Relaxed surfaces of CuBBe2S4 (I-42m)

Miller indices refer to the conventional cell with roughly a = 4.9 Å, c = 9.4 Å. A slab's termination, or an adsorbate's site, needn't be the most stable one. Unless it was free, the lattice is the bulk crystal's, which may come from another functional.

A (110) slab (3 B, 6 Be, 3 Cu and 12 S atoms), relaxed in r2SCAN with the first 8 atoms held:
24
Lattice="5.8379 0 0 -1.6676 5.5946 0 0 0 23.0528" pbc="T T F"
S 3.017 2.103 10.559
Be 2.919 0 10.749
Be -0.834 2.797 10.749
S -0.736 4.9 10.94
B 0 0 12.494
S -0.003 1.94 12.494
Cu 2.085 2.797 12.494
S 2.31 5.043 12.494
S -0.666 4.848 6.805
S 2.934 2.165 7.395
Be 2.567 0.1 7.66
Be 4.808 3.106 7.66
Cu -1.526 5.489 8.821
S 0.22 2.196 9.024
B 2.065 2.813 8.986
S 2.128 4.757 9.024
S -0.72 4.889 14.022
Be -0.83 2.802 14.272
Be 1.247 5.59 14.272
S 3.013 2.106 14.484
B 1.793 3.015 15.534
Cu 5.579 0.193 15.646
S 0.188 2.313 16.047
S 2.008 4.754 16.047

A (102) slab (6 B, 12 Be, 6 Cu and 24 S atoms), relaxed in r2SCAN:
48
Lattice="4.9341 0 0 0 13.602 0 0 0 22.8268" pbc="T T F"
S 3.536 1.867 6.935
S 3.973 5.241 6.876
S 3.798 8.31 7.205
S 3.561 11.708 7.237
Cu 4.67 0.043 7.463
Be 4.623 3.397 7.544
B 4.664 6.73 7.627
Be 4.671 10.116 7.732
Be 2.603 1.577 8.733
Cu 2.603 4.995 8.728
S 1.15 6.752 8.819
S 1.428 10.181 8.809
B 2.532 11.82 8.829
Be 2.472 8.402 8.874
S 1.428 13.408 8.884
S 1.181 3.217 8.961
S 3.887 1.629 10.478
S 3.604 11.824 10.478
Be 0.071 13.421 10.531
B 0.072 3.209 10.559
S 3.897 4.817 10.605
Be 0.055 6.612 10.643
Cu 0.034 10.015 10.559
S 3.614 8.211 10.654
S 1.147 3.243 12.173
Be 2.522 4.841 12.184
S 1.43 6.637 12.221
Cu 2.501 1.438 12.268
B 2.539 8.245 12.268
S 1.42 9.825 12.349
Be 2.538 11.635 12.296
S 1.137 13.232 12.348
S 3.648 8.237 13.866
S 3.895 11.648 13.943
S 3.895 1.273 14.017
Be 0.005 3.052 13.953
S 3.617 4.702 14.008
B 0.065 13.236 13.997
Cu 0.136 6.459 14.099
Be 0.136 9.877 14.094
Be 2.204 1.338 15.095
B 2.197 4.723 15.199
Be 2.156 8.056 15.282
Cu 2.203 11.411 15.364
S 1.331 3.144 15.622
S 1.094 13.348 15.59
S 1.069 9.586 15.891
S 1.506 6.213 15.95

A (103) slab (8 B, 16 Be, 8 Cu and 32 S atoms), relaxed in r2SCAN with the first 26 atoms held:
64
Lattice="9.0979 0 0 2.6759 9.4985 0 0 0 24.6891" pbc="T T F"
Be 8.295 0.226 10.367
Be 9.633 4.975 10.367
S 1.214 0.8 10.631
S 2.552 5.549 10.631
B 3.746 4.071 11.026
B 5.084 8.82 11.026
S 5.536 4.708 11.421
S 6.874 9.458 11.421
Be 6.957 3.166 11.685
Be 8.295 7.915 11.685
S 8.828 4.061 12.094
S 10.166 8.81 12.094
Cu 1.07 2.262 12.345
Cu 2.408 7.011 12.345
S 3.152 3.097 12.595
S 4.49 7.846 12.595
Be 4.281 1.357 13.004
Be 5.619 6.106 13.004
S 6.298 1.93 13.269
S 7.636 6.68 13.269
B 7.492 0.452 13.663
B 8.83 5.202 13.663
S 9.282 1.09 14.058
S 10.62 5.839 14.058
Be 2.943 4.297 14.322
Be 4.281 9.046 14.322
S 2.183 0.991 7.188
S 3.544 5.709 7.208
Cu 3.011 9.469 7.509
S 6.618 4.331 7.809
S 7.913 9.106 7.771
Be 4.56 4.3 8.07
Be 5.875 9.008 8.085
S 9.511 3.668 8.704
S 10.806 8.317 8.745
B 7.716 3.281 8.782
B 8.968 8.035 8.753
Be 3.199 6.618 8.91
Be 1.817 2.042 8.951
S 3.734 2.934 9.443
S 5.064 7.682 9.456
Cu 5.047 1.063 9.588
Cu 6.38 5.804 9.588
S 7.121 1.952 9.954
S 8.437 6.726 9.955
S 3.512 0.408 14.737
S 4.872 5.165 14.732
Cu 6.165 3.316 15.098
Cu 7.472 8.054 15.106
S 9.583 8.966 15.23
S 8.256 4.228 15.25
Be 9.413 2.456 15.742
Be 10.636 7.096 15.776
B 3.701 1.853 15.902
B 5.098 6.557 15.942
S 3.68 7.765 15.933
S 2.371 3.114 15.994
Be 6.882 1.037 16.586
Be 8.289 5.809 16.634
S 5.197 2.178 16.873
S 6.546 6.917 16.925
Cu 3.153 9.417 17.179
S 8.531 1.756 17.494
S 9.884 6.495 17.487
